Relaxed structures from a DFT study of interstitial O at the coincidence interface of B20 CoSi(001) with N-terminated TiN(111)

They can include metastable forms and reference structures, such as a clean host or a free molecule. Learned potentials proposed many of the starting structures, and made any amorphous part.

A slab (Co72N60OSi72Ti45, net moment 1.8 μB), relaxed in r2SCAN with the first 54 atoms held:
250
Lattice="8.7644 0 0 -4.3822 13.1466 0 0 0 33.54" pbc="T T F"
Ti 0.09 1.75 12.358
Ti 4.493 4.379 12.439
Ti 5.977 6.956 12.363
Ti 0.124 12.297 12.391
Ti 3.074 1.722 12.526
Ti 6.015 1.684 12.485
Ti -1.369 4.309 12.524
Ti 1.597 4.384 12.499
Ti 3.064 6.923 12.493
Ti 0.034 7.047 12.517
Ti 1.582 9.596 12.526
Ti 4.477 9.56 12.533
Ti -2.784 12.291 12.535
Ti -1.312 9.662 12.608
Ti 3.059 12.15 12.653
N 1.532 2.603 13.435
N 5.948 5.239 13.408
N 1.576 13.132 13.424
N 3.077 0.031 13.474
N 4.574 2.638 13.506
N 7.462 2.602 13.509
N 3.011 5.203 13.504
N 0.084 5.272 13.478
N 4.559 7.703 13.53
N 0.142 0.105 13.58
N -1.406 7.953 13.558
N 3.033 10.432 13.644
N 0.186 10.664 13.57
N 1.567 7.877 13.677
N -2.846 10.471 13.704
Co 2.188 0.262 15.104
Si 5.294 2.733 15.118
Si 1.304 2.799 15.143
Si 5.327 7.133 15.095
Co -2.133 9.058 15.113
Co 2.132 9.245 15.105
Si 0.887 11.247 15.142
Co 6.234 0.248 15.21
Si -0.209 4.94 15.222
Co 2.172 4.979 15.244
Co 6.237 5.01 15.233
Si 1.281 7.085 15.272
Si -3.098 11.272 15.275
Si 8.546 0.301 15.36
Co 7.627 2.656 15.5
Co 3.392 11.308 16.004
Si 4.17 0.264 16.083
Si 4.188 4.735 16.123
Si -0.113 9.065 16.114
Si 4.215 9.076 16.132
Co -0.956 6.961 16.166
Co 3.294 2.582 16.253
Co 3.347 6.999 16.317
Co -1.056 11.274 16.318
O 5.968 3.592 3.861
Ti 5.969 3.6 5.476
N 4.457 2.634 6.361
N 7.481 2.632 6.359
N 5.965 5.402 6.359
N 0.12 0.03 6.54
N 3.047 0.036 6.539
N 5.967 0.032 6.525
N 1.588 2.676 6.529
N 0.122 5.3 6.505
N 3.045 5.299 6.506
N -1.338 7.939 6.54
N 1.584 7.916 6.549
N 4.5 7.939 6.543
N 3.04 10.549 6.564
N -2.801 10.56 6.561
N 0.127 10.55 6.556
Ti 4.524 1.012 7.217
Ti 7.414 1.013 7.218
Ti 0.06 3.562 7.213
Ti 3.118 3.563 7.217
Ti -1.377 6.165 7.234
Ti 4.545 6.164 7.231
Ti 1.58 0.965 7.269
Ti 1.582 6.19 7.287
Ti -2.803 8.829 7.306
Ti 0.119 8.819 7.306
Ti 3.046 8.822 7.32
Ti -1.335 11.473 7.299
Ti 1.583 11.47 7.307
Ti 4.5 11.471 7.318
N 0.109 1.77 8.802
N 3.057 1.767 8.811
N 5.967 7.002 8.81
N 5.963 1.684 8.872
N -1.297 4.417 8.855
N 1.582 4.392 8.852
N 4.456 4.413 8.862
N 0.127 7.028 8.859
N 3.024 7.024 8.86
N -1.336 9.637 8.874
N 1.577 9.634 8.887
N 4.505 9.636 8.873
N 0.123 12.236 8.87
N 3.048 12.234 8.874
N -2.801 12.261 8.867
Ti 7.405 2.709 9.802
Ti 5.956 5.263 9.847
Ti 3.032 0.01 9.921
Ti 5.995 0.002 9.932
Ti 1.576 2.687 9.886
Ti 4.528 2.671 9.854
Ti 3.032 5.304 9.919
Ti -1.337 7.909 9.945
Ti 0.121 5.32 9.969
Ti 1.583 7.916 10.01
Ti 4.482 7.904 9.978
Ti -2.806 10.494 10.016
Ti 0.125 10.523 9.965
Ti 3.055 10.499 10.027
Ti -4.271 13.125 9.98
N 0.106 3.495 11.141
N 5.969 3.504 11.121
N 1.592 0.869 11.178
N 4.502 0.899 11.168
N 7.433 0.861 11.162
N 3.037 3.497 11.169
N 1.559 6.139 11.219
N 4.495 6.11 11.163
N -1.329 6.151 11.16
N -2.8 8.775 11.221
N -1.353 11.402 11.216
N 1.606 11.375 11.221
N 3.04 8.728 11.263
N 0.106 8.78 11.253
N 4.503 11.375 11.274
Co 1.008 1.593 17.075
Co 5.557 1.698 17.281
Si 6.506 3.891 17.303
Si 1.96 3.913 17.409
Co 1.144 6.014 17.409
Si -2.33 8.253 17.446
Co -3.235 10.38 17.395
Co 1.186 10.422 17.412
Si 2.045 12.642 17.381
Si -2.401 12.691 17.405
Co 5.551 6.048 17.46
Si 2.024 8.308 17.49
Si 7.748 1.696 18.059
Si -0.957 6.025 18.232
Si 3.408 1.666 18.256
Co 4.328 3.821 18.327
Si 3.412 6.058 18.331
Si -0.955 10.437 18.341
Si 3.385 10.484 18.255
Co -0.092 12.606 18.333
Co 4.275 12.584 18.307
Co -0.115 3.781 18.35
Co -0.087 8.19 18.352
Co 4.3 8.22 18.368
Co 6.48 0.38 19.541
Co 2.06 0.376 19.566
Si 1.199 2.48 19.609
Si 5.617 2.483 19.591
Co 2.076 4.724 19.586
Co 6.479 4.723 19.555
Co -2.299 9.124 19.611
Co 2.082 9.14 19.622
Si -3.173 11.277 19.647
Si 1.219 11.287 19.648
Si 1.216 6.873 19.664
Si 5.61 6.88 19.668
Si 8.596 0.328 20.43
Si 4.223 0.322 20.451
Co 3.343 2.545 20.48
Co 7.721 2.56 20.487
Si -0.152 4.687 20.462
Si 4.228 4.681 20.465
Co -1.026 6.92 20.52
Co 3.354 6.928 20.528
Si -0.157 9.071 20.487
Si 4.221 9.087 20.483
Co -1.028 11.325 20.523
Co 3.353 11.328 20.509
Co 1.157 1.633 21.777
Co 5.55 1.633 21.764
Si 2.032 3.864 21.833
Si 6.42 3.865 21.84
Co 1.162 6.009 21.799
Co 5.546 6.002 21.789
Si -2.345 8.255 21.848
Co -3.222 10.403 21.793
Co 1.159 10.407 21.793
Si -2.354 12.645 21.832
Si 2.038 12.65 21.826
Si 2.035 8.258 21.85
Si 3.406 1.683 22.636
Si 7.787 1.682 22.639
Co -0.108 3.822 22.706
Co 4.274 3.821 22.699
Si -0.975 6.06 22.656
Si 3.408 6.06 22.657
Co -0.107 8.209 22.715
Co 4.276 8.21 22.713
Si -0.978 10.452 22.658
Si 3.404 10.454 22.654
Co -0.106 12.597 22.698
Co 4.274 12.598 22.699
Co 2.094 0.375 23.975
Co 6.476 0.374 23.977
Si 1.203 2.509 24.048
Si 5.586 2.507 24.045
Co 2.094 4.749 23.981
Co 6.476 4.751 23.982
Co -2.288 9.137 23.988
Co 2.094 9.14 23.986
Si 1.205 6.891 24.056
Si 5.587 6.891 24.055
Si -3.18 11.279 24.052
Si 1.203 11.281 24.052
Si 4.219 0.309 24.861
Si 8.601 0.309 24.862
Co 3.339 2.534 24.869
Co 7.719 2.535 24.871
Si -0.162 4.688 24.866
Si 4.221 4.687 24.865
Co -1.043 6.916 24.879
Co 3.339 6.916 24.878
Si -0.163 9.073 24.871
Si 4.22 9.073 24.869
Co -1.044 11.303 24.875
Co 3.339 11.302 24.875
Co 1.198 1.603 26.149
Co 5.58 1.604 26.149
Co 1.198 5.984 26.155
Co 5.58 5.984 26.155
Co -3.185 10.37 26.154
Co 1.197 10.37 26.154
Si 2.07 3.837 26.415
Si 6.452 3.837 26.416
Si -2.314 8.222 26.417
Si 2.069 8.222 26.418
Si -2.313 12.605 26.417
Si 2.069 12.606 26.415
Si 3.438 1.606 27.033
Si 7.82 1.606 27.034
Co -0.124 3.777 26.99
Co 4.258 3.777 26.989
Si -0.944 5.985 27.039
Si 3.439 5.985 27.038
Co -0.125 8.161 26.994
Co 4.257 8.161 26.993
Si -0.945 10.372 27.039
Si 3.437 10.371 27.038
Co -0.125 12.546 26.988
Co 4.257 12.546 26.989
